Relaxed structures from a DFT study of interstitial H near the interface of monoclinic HfO2(001) on amorphous SiO2

They can include metastable forms and reference structures, such as a clean host or a free molecule. Learned potentials proposed many of the starting structures, and made any amorphous part.

A periodic cell (HHf50O178Si39, charge -1), relaxed in HSE06:
268
Lattice="11.4649 0 0 0.1224 11.5557 0 0 0 26.6217" pbc="T T T"
O 0.502 4.107 0.04
O 10.47 1.865 0.089
O 2.858 8.661 0.083
O 7.918 8.887 0.103
O 3.425 11.34 0.078
O 1.151 6.755 0.195
O 6.115 4.167 0.281
O 2.745 2.316 0.488
O 0.57 9.336 0.489
O 7.435 0.301 0.604
O 9.638 5.314 0.554
Hf 5.666 11.448 0.677
O 5.429 7.039 0.764
Hf 3.518 6.806 0.958
Hf 9.977 9.055 0.962
Hf 0.755 2.267 1.212
Hf 7.714 4.532 1.221
Hf 9.097 0.838 1.398
Hf 4.698 3.216 1.373
Hf 2.389 10.128 1.544
Hf 0.117 5.617 1.585
O 3.592 4.921 1.739
Hf 6.801 8.027 1.668
O 1.175 0.349 1.758
O 8.291 2.739 1.79
O 5.83 9.765 1.863
O 10.618 7.393 1.983
O 5.454 1.481 2.338
O 7.73 6.204 2.446
O 10.107 10.734 2.374
O 0.897 3.809 2.53
O 3.276 8.396 2.556
O 10.801 1.787 2.72
O 8.601 8.711 2.681
O 6.283 4.061 2.802
O 1.685 6.31 2.793
O 3.842 11.001 2.764
O 3.534 2.888 3.213
O 10.331 5.165 3.232
O 1.232 9.776 3.249
O 8.133 0.613 3.268
O 5.888 7.63 3.486
Hf 0.205 0.046 3.639
Hf 7.139 2.347 3.681
Hf 2.612 4.654 3.686
Hf 9.481 7.016 3.689
Hf 4.828 9.394 3.737
Hf 3.963 1.091 4.024
Hf 1.766 7.971 4.123
Hf 8.653 10.343 4.079
Hf 10.847 3.397 4.156
Hf 6.306 5.728 4.169
O 1.928 0.835 4.385
O 6.643 10.092 4.426
O 8.846 3.089 4.495
O 4.312 5.432 4.451
O 11.221 7.601 4.534
O 5.859 1.367 5.014
O 10.536 10.599 5.014
O 1.302 3.682 5.086
O 8.213 5.98 5.103
O 3.643 8.293 5.143
O 11.149 1.513 5.308
O 8.935 8.438 5.293
O 4.375 10.768 5.329
O 6.601 3.828 5.367
O 2.063 6.122 5.386
O 3.596 2.088 5.884
O 10.495 4.432 5.944
O 1.363 9.023 5.888
O 8.279 11.338 5.907
O 5.945 6.622 6.03
Hf 1.591 1.79 6.266
Hf 8.473 4.118 6.349
Hf 10.836 8.687 6.291
Hf 6.277 11.01 6.283
Hf 3.923 6.396 6.366
Hf 9.896 0.48 6.704
Hf 5.318 2.798 6.716
Hf 3.107 9.69 6.736
Hf 0.774 5.118 6.781
Hf 7.693 7.401 6.766
O 2.151 11.493 7.003
O 8.979 2.304 7.116
O 4.361 4.57 7.114
O 6.694 9.165 7.059
O 11.338 6.928 7.205
O 6.215 1.094 7.637
O 10.886 10.333 7.599
O 1.656 3.401 7.689
O 4.007 7.995 7.748
O 8.584 5.712 7.767
O 0.114 1.35 7.903
O 9.334 8.269 7.875
O 4.787 10.562 7.914
O 7.026 3.685 7.98
O 2.455 5.951 8.008
O 8.851 0.17 8.504
O 4.288 2.472 8.529
O 2.012 9.344 8.482
O 11.162 4.766 8.594
O 6.681 7.091 8.655
Hf 1.114 11.171 8.83
Hf 7.918 1.938 8.895
Hf 5.666 8.851 8.933
Hf 3.33 4.256 8.97
Hf 10.241 6.607 9.005
Hf 4.714 0.631 9.286
Hf 0.179 2.963 9.348
Hf 9.39 9.852 9.302
Hf 7.108 5.285 9.478
Hf 2.501 7.581 9.457
O 2.721 0.288 9.651
O 7.391 9.598 9.687
O 5.104 4.937 9.827
O 9.654 2.477 9.886
O 0.566 7.098 9.912
O 11.269 10.259 10.146
O 6.608 0.896 10.227
O 2.026 3.251 10.286
O 9.002 5.465 10.439
O 4.459 7.773 10.377
O 9.788 8.101 10.388
O 0.505 1.102 10.458
O 7.353 3.348 10.516
O 5.149 10.259 10.51
O 2.851 5.651 10.614
O 4.33 1.641 11.059
O 2.144 8.834 11.079
O 8.999 10.908 11.146
O 11.258 3.906 11.255
Hf 2.318 1.238 11.534
O 6.716 6.099 11.505
Hf 9.225 3.726 11.574
Hf 4.71 5.951 11.616
Hf 11.53 8.344 11.614
Hf 7.094 10.432 11.606
Hf 10.633 0.176 11.682
Hf 6.139 2.231 11.771
Hf 3.855 9.476 11.901
Hf 1.515 4.644 12.056
O 3.021 11.154 12.325
O 7.524 8.727 12.384
O 5.031 3.895 12.46
O 1.361 6.819 12.575
Hf 8.439 6.998 12.634
O 9.591 1.69 12.699
O 11.323 10.115 12.656
O 7.203 0.703 12.846
O 2.576 2.908 12.804
O 10.268 7.532 12.858
O 0.681 0.704 13.048
O 7.613 3.125 13.033
O 3.942 7.699 12.978
O 5.468 10.523 13.075
O 9.574 4.855 13.235
O 3.279 5.385 13.224
Si 4.011 3.156 13.512
O 4.812 1.648 13.579
Si 8.239 1.742 13.607
Si 2.652 6.854 13.563
O 0.655 4.563 13.825
O 1.626 9.535 14.129
Si 0.664 10.95 14.085
Si 5.017 0.087 14.198
Si 10.642 4.306 14.375
O 8.044 6.801 14.542
H 10.413 2.872 14.554
O 10.662 10.769 14.886
O 3.932 3.568 15.03
O 3.866 11.141 14.993
O 2.308 7.243 15.095
O 8.173 1.679 15.23
O 1.294 0.109 15.447
O 6.109 0.24 15.371
Si 1.636 8.663 15.504
O 8.981 8.934 15.815
O 10.469 4.874 15.874
Si 8.277 7.481 15.966
O 0.115 8.557 16.024
Si 10.39 9.677 16.031
Si 2.738 11.076 16.125
Si 6.879 1.371 16.202
O 5.988 2.718 16.444
Si 4.6 3.57 16.483
O 6.827 7.666 16.627
O 2.525 9.512 16.562
O 4.785 5.127 16.847
O 9.105 6.638 17.089
Si 10.311 5.595 17.282
O 3.121 0.322 17.427
O 3.499 2.938 17.471
O 10.386 10.405 17.468
O 7.226 0.755 17.657
O 0.218 6.354 17.683
O 4.585 7.675 17.776
Si 6.092 8.29 17.892
O 6.338 9.877 17.855
Si 4.261 6.099 18.029
Si 2.994 1.661 18.301
O 2.702 5.887 18.319
O 10.037 4.569 18.535
Si 7.088 11.058 18.673
O 1.462 1.827 18.769
Si 1.259 6.267 18.904
Si 10.142 10.607 19.032
O 5.125 5.629 19.312
O 6.658 7.779 19.336
O 8.537 10.664 19.294
O 10.769 0.398 19.505
O 3.978 1.57 19.565
O 1.358 7.676 19.661
O 0.717 5.147 19.942
O 10.815 9.394 19.877
O 6.052 11.364 19.874
Si 0.42 1.467 19.953
Si 10.777 4.34 19.973
Si 6.212 6.465 20.151
O 11.071 2.8 20.308
O 7.492 5.542 20.434
Si 0.767 8.903 20.489
O 1.895 10.076 20.461
Si 4.859 0.749 20.622
O 1.275 0.939 21.239
O 9.863 4.862 21.202
O 5.81 1.775 21.419
O 3.888 11.5 21.543
O 5.481 6.841 21.556
Si 2.288 11.178 21.593
Si 8.353 5.031 21.698
O 5.199 4.224 21.996
O 0.54 8.487 22.043
O 7.714 3.605 22.202
Si 6.207 3.01 22.353
Si 5.011 5.712 22.608
O 8.278 6.185 22.849
O 1.802 10.551 23.028
O 3.508 5.856 23.11
Si 0.766 9.329 23.401
O 5.983 2.441 23.859
O 5.949 5.816 23.922
O 10.812 9.864 23.932
Si 7.325 6.605 24.099
O 10.091 0.727 24.316
O 1.642 4.748 24.348
O 7.041 8.17 24.305
O 11.225 2.996 24.404
O 8.286 10.384 24.453
O 3.474 1.426 24.569
Si 3.165 5.196 24.558
O 1.315 8.387 24.588
O 10.619 5.488 24.762
Si 9.801 10.779 24.777
Si 4.743 2.43 24.872
O 4.069 3.885 24.886
Si 0.281 4.38 25.059
Si 11.064 1.626 25.195
Si 7.253 9.449 25.294
O 8.066 6.047 25.438
O 1.091 1.071 25.656
O 3.426 6.215 25.721
O 5.937 10.261 25.692
Si 9.644 6.228 25.811
Si 2.723 1.101 25.97
O 10.101 7.737 25.997
Si 1.361 8.233 26.188
O 5.163 1.849 26.343
O 9.955 10.784 26.391

A periodic cell (HHf100O356Si78, charge +1), relaxed in HSE06:
535
Lattice="11.5873 11.5557 0 -11.3424 11.5557 0 0 0 26.6217" pbc="T T T"
O -0.969 1.836 0.103
O 0.536 4.082 0.051
O 2.884 8.646 0.088
O -3.518 8.841 0.111
O 7.944 8.85 0.108
O -8.01 11.323 0.097
O 3.452 11.324 0.099
O -0.845 13.39 0.106
O 0.656 15.638 0.052
O 3.007 20.201 0.087
O 1.194 6.733 0.222
O 1.321 18.288 0.218
O -5.199 15.708 0.31
O 6.263 15.707 0.309
O -1.82 5.289 0.545
O 0.593 9.303 0.509
O -8.563 13.853 0.516
O 2.903 13.854 0.508
O -1.705 16.846 0.534
O 0.715 20.859 0.513
O -3.883 11.822 0.614
O 7.58 11.821 0.616
O -5.995 7.021 0.745
O 5.467 7.021 0.745
Hf -5.771 11.408 0.662
Hf 5.69 11.413 0.671
Hf 3.558 6.785 0.931
Hf 3.684 18.339 0.92
Hf -1.463 9.017 0.972
Hf -1.344 20.575 0.969
Hf 0.782 2.235 1.22
Hf -3.72 4.496 1.243
Hf 0.906 13.79 1.221
Hf -3.596 16.049 1.244
Hf -2.219 12.353 1.406
Hf 9.244 12.355 1.403
Hf 4.836 14.75 1.383
Hf -6.627 14.75 1.39
Hf 0.13 5.587 1.587
Hf -9.06 10.099 1.552
Hf 2.404 10.099 1.551
Hf 0.251 17.143 1.585
Hf -4.642 8.002 1.677
Hf 6.82 8.003 1.674
O 3.61 4.912 1.761
O -10.151 11.872 1.781
O 1.316 11.874 1.783
O -3.037 14.248 1.816
O 8.426 14.252 1.814
O 3.732 16.469 1.758
O -5.619 9.739 1.883
O 5.846 9.739 1.887
O -0.834 7.357 2.01
O -0.716 18.911 2.004
O -1.341 10.697 2.399
O 10.121 10.698 2.397
O -5.878 13.009 2.364
O 5.585 13.012 2.361
O 0.903 3.778 2.543
O -3.724 6.173 2.464
O 1.026 15.333 2.544
O -3.603 17.728 2.462
O -8.186 8.353 2.564
O 3.279 8.356 2.565
O -0.648 1.75 2.737
O -2.849 8.674 2.723
O 8.614 8.674 2.715
O -0.524 13.305 2.741
O 1.661 6.27 2.84
O -7.621 10.962 2.793
O 3.845 10.964 2.794
O -5.045 15.581 2.827
O 6.42 15.583 2.826
O 1.779 17.824 2.841
O -1.139 5.122 3.238
O -7.806 14.413 3.227
O 3.655 14.412 3.221
O -1.019 16.676 3.233
O 1.242 9.74 3.27
O -3.203 12.118 3.284
O 8.258 12.121 3.28
O 1.365 21.296 3.27
O -5.583 7.585 3.487
O 5.881 7.586 3.484
Hf -11.132 11.559 3.648
Hf 2.615 4.623 3.696
Hf -1.972 6.972 3.709
Hf -6.635 9.352 3.743
Hf 4.828 9.352 3.745
Hf 0.333 11.558 3.652
Hf -4.204 13.85 3.683
Hf 7.262 13.854 3.682
Hf 2.74 16.18 3.692
Hf -1.854 18.528 3.702
Hf -7.379 12.613 4.027
Hf 4.086 12.615 4.027
Hf 1.763 7.935 4.129
Hf -2.803 10.306 4.097
Hf 8.657 10.308 4.091
Hf 1.886 19.491 4.127
Hf -0.614 3.358 4.154
Hf -5.153 5.695 4.172
Hf -0.49 14.913 4.154
Hf -5.034 17.252 4.17
O -9.414 12.353 4.411
O 2.052 12.35 4.417
O -2.617 3.043 4.512
O 4.315 5.394 4.484
O -4.815 10.035 4.459
O 6.647 10.034 4.462
O -2.493 14.598 4.51
O 4.439 16.949 4.485
O -0.245 7.565 4.573
O -0.124 19.126 4.564
O -0.927 10.562 5.048
O 10.535 10.558 5.044
O -5.488 12.878 5.036
O 5.976 12.88 5.035
O 1.297 3.644 5.103
O -3.255 5.938 5.12
O 1.423 15.201 5.106
O -3.133 17.493 5.117
O -7.828 8.256 5.16
O 3.635 8.258 5.159
O -0.321 1.472 5.336
O -0.193 13.03 5.343
O 2.061 6.082 5.422
O -2.517 8.391 5.376
O -7.092 10.725 5.351
O 4.373 10.727 5.355
O -4.744 15.341 5.387
O 6.719 15.342 5.389
O 2.187 17.637 5.425
O -2.401 19.948 5.362
O 1.357 8.98 5.922
O -3.189 11.306 5.928
O 8.272 11.312 5.919
O -7.755 13.608 5.9
O 3.71 13.614 5.899
O 1.48 20.534 5.92
O -0.975 4.387 5.96
O 5.948 6.608 6.044
O -0.848 15.943 5.96
O -5.513 6.601 6.05
Hf 1.586 1.747 6.278
Hf -2.99 4.064 6.344
Hf -0.617 8.628 6.342
Hf -5.188 10.968 6.291
Hf 6.275 10.972 6.292
Hf 1.712 13.301 6.282
Hf -2.867 15.618 6.338
Hf -0.499 20.195 6.324
Hf 3.922 6.363 6.374
Hf 4.051 17.92 6.373
Hf -8.364 9.664 6.739
Hf 3.098 9.663 6.742
Hf -1.446 11.984 6.709
Hf 10.014 11.99 6.705
Hf -6.035 14.313 6.712
Hf 5.431 14.315 6.714
Hf 0.763 5.073 6.787
Hf -3.769 7.355 6.789
Hf 0.896 16.621 6.779
Hf -3.653 18.916 6.779
O -9.34 11.451 7.039
O 2.128 11.456 7.048
O 4.359 4.54 7.143
O -4.756 9.129 7.104
O 6.716 9.141 7.116
O -2.379 13.801 7.137
O 9.078 13.801 7.141
O 4.48 16.097 7.15
O -0.158 6.863 7.242
O -0.032 18.416 7.221
O -0.595 10.289 7.647
O -0.478 21.851 7.639
O 1.64 3.362 7.713
O -5.139 12.614 7.659
O 6.314 12.616 7.663
O 1.764 14.917 7.725
O -2.903 5.661 7.774
O -7.473 7.965 7.768
O 3.991 7.968 7.765
O -2.778 17.22 7.768
O 0.091 1.299 7.946
O -6.685 10.525 7.931
O 4.776 10.527 7.942
O 2.441 5.922 8.043
O -2.116 8.2 8.039
O 0.217 12.862 7.962
O -4.33 15.187 7.995
O 7.129 15.189 7.999
O -1.992 19.763 8.009
O 2.566 17.475 8.054
O 2.001 9.312 8.512
O 8.921 11.645 8.516
O -2.514 11.654 8.528
O -7.072 13.99 8.535
O 4.382 13.991 8.536
O 2.127 20.865 8.514
O -0.322 4.712 8.621
O -0.2 16.269 8.622
O -4.807 7.038 8.684
O 6.649 7.038 8.668
Hf -5.799 8.811 8.935
Hf 5.652 8.812 8.938
Hf -10.387 11.123 8.864
Hf 1.081 11.123 8.875
Hf -3.44 13.437 8.899
Hf 8.012 13.437 8.905
Hf 3.305 4.206 8.967
Hf 3.438 15.765 8.972
Hf -1.109 18.076 9.017
Hf -1.244 6.516 9.069
Hf 9.362 9.85 9.337
Hf -6.647 12.158 9.28
Hf 4.811 12.16 9.291
Hf 0.143 2.899 9.373
Hf -4.376 5.21 9.435
Hf 2.475 7.559 9.448
Hf -2.088 9.841 9.356
Hf 0.264 14.456 9.378
Hf -4.272 16.768 9.421
Hf 2.615 19.12 9.44
O -4.074 9.545 9.724
O -8.645 11.82 9.656
O 2.812 11.828 9.679
O 7.386 9.499 9.766
O -1.846 2.438 9.875
O 0.518 7.106 9.926
O -1.719 14.04 9.879
O -6.264 16.446 9.857
O 5.198 16.462 9.872
O 0.639 18.668 9.912
O -0.214 10.152 10.205
O -0.1 21.683 10.191
O 2.004 3.176 10.305
O -4.759 12.41 10.253
O 6.687 12.398 10.266
O 2.103 14.786 10.334
O -2.52 5.38 10.403
O -7.046 7.734 10.391
O 4.405 7.74 10.387
O -2.408 17.005 10.419
O 0.453 0.987 10.54
O -6.329 10.226 10.511
O 5.137 10.225 10.525
O -4.011 14.868 10.545
O 7.435 14.851 10.537
O 2.82 5.596 10.638
O 0.573 12.574 10.561
O -1.776 7.913 10.74
O 2.932 17.155 10.664
O -1.678 19.503 10.668
O 2.095 8.832 11.113
O 8.959 10.934 11.145
O -2.497 10.955 11.142
O -7.031 13.176 11.066
O 4.41 13.215 11.062
O 2.238 20.367 11.121
O -0.228 3.869 11.256
O -0.121 15.477 11.305
O -4.765 6.116 11.538
Hf -9.03 12.76 11.517
Hf 2.427 12.776 11.536
O -4.656 17.706 11.483
Hf -2.264 3.629 11.587
Hf 4.684 5.922 11.62
Hf 7.065 10.417 11.631
Hf -4.403 10.451 11.598
Hf -2.159 15.187 11.609
Hf 4.832 17.471 11.641
Hf 0.108 8.235 11.72
Hf 0.256 19.83 11.68
Hf -0.712 11.524 11.837
Hf 10.747 11.539 11.828
Hf -5.225 13.751 11.796
Hf 6.23 13.752 11.8
Hf -7.598 9.455 11.903
Hf 3.833 9.463 11.897
Hf 1.541 4.583 12.037
Hf 1.64 16.201 12.005
Hf -2.864 18.586 12.14
O -8.446 11.123 12.322
O 3.015 11.149 12.341
Hf -3.053 7.029 12.401
O 7.55 8.709 12.448
O -3.95 8.752 12.373
O -6.338 15.41 12.498
O 5.098 15.424 12.511
O 1.456 6.858 12.576
O 1.555 18.394 12.585
O -0.449 9.83 12.712
O -0.313 21.401 12.7
O 2.539 2.881 12.839
O -1.711 13.225 12.795
O 9.745 13.197 12.792
O -4.14 12.215 12.877
O 7.309 12.219 12.875
O 2.594 14.487 12.866
O -7.474 7.665 12.993
O 3.993 7.702 12.996
O 7.718 14.617 13.04
O -0.874 18.645 13.022
O -2.131 4.934 13.099
O -6.008 10.494 13.079
O 5.447 10.498 13.089
O -10.64 12.209 13.138
O -3.74 14.612 13.053
O -2.164 16.589 13.051
O -0.982 7.053 13.182
O 0.808 12.212 13.163
O 3.28 5.382 13.279
O 3.327 16.908 13.319
Si -7.353 14.65 13.543
Si 4.072 14.673 13.549
Si 2.707 6.873 13.595
O -6.556 13.144 13.592
Si -3.102 13.244 13.647
O 4.855 13.155 13.581
Si 8.357 13.25 13.639
Si 2.817 18.425 13.6
O 0.46 4.762 13.657
O 0.334 16.454 13.752
Si -0.89 5.563 13.951
Si -1.195 17.384 14.11
Si -6.296 11.598 14.229
Si 5.131 11.611 14.225
O 1.597 9.819 14.276
O 1.731 21.368 14.271
O -3.361 6.946 14.385
Si -10.613 11.286 14.454
Si 0.821 11.275 14.473
H 0.514 15.928 14.536
O -2.654 18.366 14.575
O 2.294 7.403 15.068
O -7.529 11.04 15.063
O -0.686 11.022 15.058
O 10.814 11.032 15.053
O 3.906 11.052 15.071
O -7.476 15.025 15.064
O 3.965 15.023 15.079
O 2.414 18.956 15.072
O -3.139 13.223 15.269
O 8.319 13.221 15.259
O -5.191 11.784 15.378
O 6.238 11.818 15.367
Si 1.612 8.796 15.547
O -1.06 5.352 15.551
O -2.498 9.125 15.608
Si 1.751 20.359 15.551
O 9.001 9.172 15.729
O -9.802 11.961 15.704
O 1.626 11.958 15.726
O -0.957 16.83 15.67
Si -3.204 7.661 15.804
Si -2.879 19.209 15.943
O 0.069 8.658 15.98
Si -1.105 9.79 16.039
O 0.209 20.211 15.996
Si -0.92 21.394 16.077
Si -4.447 12.92 16.235
Si 7.008 12.936 16.221
Si -8.54 11.126 16.299
Si 2.895 11.123 16.31
O 6.93 7.708 16.412
O -5.35 14.265 16.426
O 6.125 14.294 16.42
O -4.663 7.822 16.455
Si -6.744 15.105 16.488
Si 4.727 15.126 16.49
O 4.788 5.125 16.745
O -8.983 9.598 16.681
O 2.461 9.593 16.685
O 4.884 16.71 16.734
O -2.376 6.898 17
Si -1.167 5.834 17.09
Si -0.977 17.351 17.211
O -2.094 18.517 17.193
O 0.225 6.525 17.539
O -1.188 10.373 17.525
O 10.401 10.449 17.549
O -7.806 14.515 17.539
O 4.677 7.671 17.581
O -7.896 11.877 17.557
O 3.538 11.878 17.567
O 3.683 14.522 17.55
O 0.463 17.978 17.574
O -6.837 7.684 17.716
Si 6.188 8.25 17.745
O -4.123 12.323 17.696
O 7.332 12.312 17.673
Si -5.328 8.301 17.827
O 6.428 9.837 17.801
Si 4.263 6.13 17.904
O -5.093 9.886 17.895
Si 4.418 17.667 17.96
O 2.689 6.017 18.139
O -1.405 4.699 18.265
O 2.869 17.485 18.294
Si -8.244 13.225 18.392
Si 3.235 13.237 18.401
O -1.242 16.215 18.359
O 1.528 1.651 18.726
Si 7.075 11.041 18.674
Si -4.395 11.081 18.731
O 1.667 13.277 18.747
Si 1.256 6.375 18.766
Si 1.431 17.892 18.862
Si -1.357 10.621 19.098
Si 10.122 10.617 19.118
O 5.06 5.636 19.217
O -4.734 7.694 19.221
O 6.72 7.663 19.171
O 5.295 17.13 19.198
O 8.513 10.675 19.336
O -2.954 10.721 19.392
O -0.559 11.963 19.492
O 1.356 7.74 19.6
O 10.87 11.956 19.593
O 1.503 19.299 19.625
Si -0.691 4.399 19.725
O 0.712 5.208 19.738
O 4.159 13.246 19.705
O -7.337 13.26 19.707
O 5.979 11.321 19.825
Si -0.549 15.937 19.832
Si 0.435 1.475 19.914
O -0.671 9.414 19.931
O -5.481 11.377 19.884
Si 0.574 13.022 19.92
O 0.838 16.77 19.86
O -0.553 20.94 19.929
O -0.361 2.859 20.02
Si 6.199 6.409 20.048
Si -5.219 6.403 20.061
O -0.224 14.398 20.13
O -3.899 16.999 20.347
O -3.969 5.456 20.362
Si 0.77 8.926 20.496
O -9.615 10.149 20.476
O 1.879 10.116 20.466
Si 0.895 20.486 20.507
Si -6.483 12.331 20.705
Si 5.015 12.294 20.678
O -1.588 4.852 20.997
O -1.496 16.415 21.047
O 1.389 12.531 21.248
O -10.088 12.579 21.257
O -5.975 6.771 21.454
O 5.485 6.806 21.457
O 6.054 13.221 21.486
O -5.465 13.27 21.517
Si -3.062 4.992 21.609
Si -9.219 11.242 21.621
Si 2.276 11.206 21.61
O -7.613 11.535 21.586
O 3.882 11.507 21.566
Si -2.986 16.568 21.609
O 0.586 8.473 22.044
O -6.096 15.746 21.982
O 5.391 15.704 21.963
O 0.712 20.034 22.054
O 7.919 15.128 22.175
O -3.575 15.153 22.193
Si 6.419 14.516 22.363
Si -5.077 14.555 22.388
Si 5.184 17.207 22.54
Si 5.043 5.697 22.551
O -3.043 17.758 22.726
O -3.12 6.163 22.75
O -9.712 10.597 23.046
O 1.789 10.567 23.038
O 3.547 5.82 23.083
O 3.688 17.336 23.072
Si 0.785 9.315 23.409
Si 0.894 20.883 23.415
O -5.447 5.8 23.836
O -0.643 9.822 23.946
O -5.289 14.026 23.911
O 6.18 13.993 23.886
O -5.349 17.397 23.851
O -0.545 21.368 23.945
Si -4.065 6.58 24.015
Si -3.959 18.166 24.012
O -4.351 8.142 24.268
O 7.106 8.171 24.266
O -1.21 12.251 24.334
O 10.263 12.251 24.33
O -0.21 2.975 24.415
O 1.698 4.702 24.354
O -0.092 14.531 24.418
O 1.827 16.247 24.357
Si 3.215 5.179 24.542
O -3.156 10.373 24.48
O 8.296 10.402 24.486
Si 3.348 16.716 24.537
O 1.342 8.375 24.597
O -7.818 12.981 24.59
O 3.649 12.969 24.585
O 1.462 19.947 24.601
O -0.774 5.479 24.768
Si -1.636 10.752 24.794
Si 9.821 10.759 24.795
O -0.646 17.039 24.764
Si -6.546 13.986 24.899
Si 4.928 13.968 24.885
O -7.218 15.441 24.918
O 4.26 15.425 24.911
Si 0.332 4.354 25.065
Si 0.456 15.91 25.065
Si -0.366 1.606 25.208
Si -0.246 13.161 25.209
Si -4.175 9.4 25.289
Si 7.281 9.421 25.293
O -3.212 17.583 25.332
O -3.336 6.01 25.353
O 3.456 6.221 25.693
O -5.5 10.199 25.704
O 5.953 10.211 25.709
O -10.212 12.624 25.686
O 1.252 12.622 25.681
O 3.59 17.765 25.684
Si -1.785 6.197 25.794
Si -1.664 17.758 25.784
O -1.323 7.703 26.017
Si -8.577 12.647 25.985
Si 2.888 12.645 25.98
O -1.199 19.262 26.015
Si 1.388 8.209 26.195
Si 1.508 19.767 26.197
O -1.484 10.754 26.413
O 9.981 10.758 26.413
O -6.143 13.385 26.37
O 5.328 13.38 26.363
